Relaxed structures: I41md TaP(001) on P42/mnm Bi2MgO6(110)

6 cells of TaP(001) on 1 of Bi2MgO6(110), with [010] along [1-10]; the film is strained by +2.9% and −1.9% in the plane and −0.2% along its normal. The learned potential PET-MAD placed the film on the substrate, for up to three pairs of terminations. DFT then relaxed up to 6 Å on each side of the interface, with the rest of the substrate held and the rest of the film rigid, and the same atoms of each slab alone.

The interface (28 Bi, 14 Mg, 84 O, 30 P and 30 Ta atoms), relaxed in r2SCAN+rVV10:
186
Lattice="6.825 0 0 0 9.7636 0 0 0 50.4" pbc="T T F"
O 3.411 0 6.668
O 3.395 3.241 6.773
O 3.41 6.523 6.769
O 1.311 4.885 7.839
O 5.515 4.88 7.845
O 5.57 1.603 7.933
O 5.568 8.167 7.947
O 1.261 1.596 7.957
Bi 3.416 1.639 7.951
Mg 3.411 4.882 7.95
Bi 3.414 8.125 7.951
O 1.259 8.166 7.952
Mg 0 0.001 8.226
Bi 0.006 3.227 8.201
Bi 6.824 6.538 8.199
O 3.411 3.244 9.406
O 3.414 6.515 9.404
O 3.42 9.762 9.351
O 6.821 0 10.204
O 6.822 3.287 10.228
O 6.823 6.475 10.226
O 2.086 1.603 11.506
O 4.739 1.604 11.507
Bi 3.412 3.255 11.5
O 2.055 4.881 11.526
O 4.766 4.881 11.527
Bi 3.41 6.508 11.499
O 2.085 8.159 11.507
O 4.739 8.157 11.51
Mg 3.412 9.762 11.468
Bi 0 1.624 11.569
Mg 6.822 4.881 11.568
Bi 0 8.14 11.569
O 0 3.273 12.832
O 0 6.491 12.832
O 0 0 12.871
O 3.413 0 13.584
O 3.413 3.273 13.623
O 3.413 6.491 13.623
Mg 0 0 14.934
O 1.311 1.609 14.934
Bi 3.413 1.628 14.934
O 5.514 1.609 14.934
Bi 0 3.253 14.934
O 1.35 4.882 14.934
Mg 3.413 4.882 14.934
O 5.475 4.882 14.934
Bi 0 6.51 14.934
Bi 3.413 8.135 14.934
O 1.311 8.155 14.934
O 5.514 8.155 14.934
O 3.413 3.273 16.244
O 3.413 6.491 16.244
O 3.413 0 16.284
O 0 0 16.996
O 0 3.273 17.036
O 0 6.491 17.036
Mg 3.413 0 18.346
Bi 0 1.628 18.346
O 2.102 1.609 18.346
O 4.723 1.609 18.346
Bi 3.413 3.253 18.346
Mg 0 4.882 18.346
O 2.062 4.882 18.346
O 4.763 4.882 18.346
Bi 3.413 6.51 18.346
Bi 0 8.135 18.346
O 2.102 8.155 18.346
O 4.723 8.155 18.346
O 0 0 19.696
O 0 3.273 19.657
O 0 6.491 19.657
O 3.413 0 20.409
O 3.413 3.273 20.448
O 3.413 6.491 20.448
Mg 0 0 21.759
O 1.311 1.609 21.759
Bi 3.413 1.628 21.759
O 5.514 1.609 21.759
Bi 0 3.253 21.759
O 1.35 4.882 21.759
Mg 3.413 4.882 21.759
O 5.475 4.882 21.759
Bi 0 6.51 21.759
Bi 3.413 8.135 21.759
O 1.311 8.155 21.759
O 5.514 8.155 21.759
O 3.413 0 23.109
O 3.413 3.273 23.069
O 3.413 6.491 23.069
O 0 0 23.821
O 0 3.273 23.861
O 0 6.491 23.861
Mg 0.243 4.888 25.038
Bi 6.765 1.64 25.147
Bi 3.819 6.353 25.144
Bi 0.267 8.136 25.1
Mg 3.456 9.607 25.155
Bi 3.383 3.038 25.299
O 2.206 4.711 25.395
O 2.115 1.387 25.475
O 2.44 7.905 25.606
O 4.589 1.395 25.682
O 4.958 8.342 25.731
O 5.213 4.147 25.754
O 6.805 6.112 26.838
O 3.403 3.027 27.572
O 0.589 3.456 27.695
O 3.388 6.209 27.727
O 6.198 0.423 27.822
Mg 4.433 1.352 27.804
Bi 5.637 4.638 27.821
O 3.488 9.361 27.801
Bi 5.299 8.217 27.868
Bi 2.004 7.728 28.072
Bi 1.325 1.538 28.353
Mg 2.346 4.513 28.532
O 1.82 6.191 29.97
O 3.858 1.409 30.101
O 1.854 3.063 30.052
O 3.766 7.889 30.145
O 1.801 9.538 30.058
O 6.73 1.465 30.216
O 3.817 4.63 30.159
O 6.655 4.657 30.243
O 6.69 7.901 30.205
Ta 3.465 6.261 31.25
Ta 3.456 9.555 31.214
Ta 3.504 3.004 31.278
Ta 0.217 3.07 31.346
Ta 0.234 6.287 31.275
Ta 0.214 9.53 31.304
P 5.264 1.395 32.431
P 5.229 7.914 32.425
P 1.878 1.401 32.513
P 1.862 4.654 32.52
P 5.234 4.666 32.459
P 1.851 7.909 32.502
Ta 0.118 1.402 34.276
Ta 3.59 1.402 34.288
Ta 0.117 4.655 34.28
Ta 3.578 4.655 34.301
Ta 0.109 7.912 34.263
Ta 3.579 7.909 34.279
P 1.847 3.025 35.249
P 1.839 6.286 35.246
P 1.849 9.536 35.243
P 5.266 3.026 35.257
P 5.261 6.287 35.254
P 5.264 9.536 35.252
Ta 1.853 1.401 37.159
Ta 5.266 1.401 37.159
Ta 1.853 4.655 37.159
Ta 5.266 4.655 37.159
Ta 1.853 7.91 37.159
Ta 5.266 7.91 37.159
P 0.147 3.028 38.091
P 3.559 3.028 38.091
P 0.147 6.283 38.091
P 3.559 6.283 38.091
P 0.147 9.537 38.091
P 3.559 9.537 38.091
Ta 1.854 3.019 39.949
Ta 5.266 3.019 39.949
Ta 1.854 6.274 39.949
Ta 5.266 6.274 39.949
Ta 1.854 9.528 39.949
Ta 5.266 9.528 39.949
P 0.149 1.392 40.922
P 3.562 1.392 40.922
P 0.149 4.647 40.922
P 3.562 4.647 40.922
P 0.149 7.902 40.922
P 3.562 7.902 40.922
Ta 0.155 3.017 42.878
Ta 3.568 3.017 42.878
Ta 0.155 6.272 42.878
Ta 3.568 6.272 42.878
Ta 0.155 9.526 42.878
Ta 3.568 9.526 42.878
P 1.858 1.393 43.776
P 5.27 1.393 43.776
P 1.858 4.647 43.776
P 5.27 4.647 43.776
P 1.858 7.902 43.776
P 5.27 7.902 43.776

The strained slab of I41md TaP(001) alone (30 P and 30 Ta atoms), relaxed in r2SCAN+rVV10:
60
Lattice="6.825 0 0 0 9.7636 0 0 0 25.6" pbc="T T F"
Ta 0.176 3.012 6.675
Ta 3.588 3.012 6.675
Ta 0.176 6.268 6.678
Ta 3.588 6.268 6.679
Ta 0.176 9.525 6.676
Ta 3.588 9.525 6.676
P 1.882 1.387 7.458
P 5.294 1.387 7.458
P 1.882 4.64 7.454
P 5.294 4.64 7.454
P 1.882 7.897 7.454
P 5.294 7.897 7.454
Ta 0.176 4.641 9.35
Ta 3.588 4.641 9.35
Ta 0.176 7.896 9.35
Ta 3.588 7.896 9.35
Ta 0.176 1.386 9.351
Ta 3.588 1.386 9.351
P 1.882 3.014 10.295
P 5.294 3.014 10.295
P 1.882 6.268 10.295
P 5.294 6.268 10.295
P 1.882 9.523 10.295
P 5.294 9.523 10.295
Ta 1.882 1.387 12.198
Ta 5.295 1.387 12.198
Ta 1.882 4.641 12.198
Ta 5.295 4.641 12.198
Ta 1.882 7.896 12.198
Ta 5.295 7.896 12.198
P 0.176 3.014 13.131
P 3.588 3.014 13.131
P 0.176 6.269 13.131
P 3.588 6.269 13.131
P 0.176 9.523 13.131
P 3.588 9.523 13.131
Ta 1.883 3.005 14.988
Ta 5.295 3.005 14.988
Ta 1.883 6.26 14.988
Ta 5.295 6.26 14.988
Ta 1.883 9.514 14.988
Ta 5.295 9.514 14.988
P 0.178 1.378 15.962
P 3.591 1.378 15.962
P 0.178 4.633 15.962
P 3.591 4.633 15.962
P 0.178 7.887 15.962
P 3.591 7.887 15.962
Ta 0.184 3.003 17.918
Ta 3.596 3.003 17.918
Ta 0.184 6.258 17.918
Ta 3.596 6.258 17.918
Ta 0.184 9.512 17.918
Ta 3.596 9.512 17.918
P 1.887 1.378 18.816
P 5.299 1.378 18.816
P 1.887 4.633 18.816
P 5.299 4.633 18.816
P 1.887 7.887 18.816
P 5.299 7.887 18.816
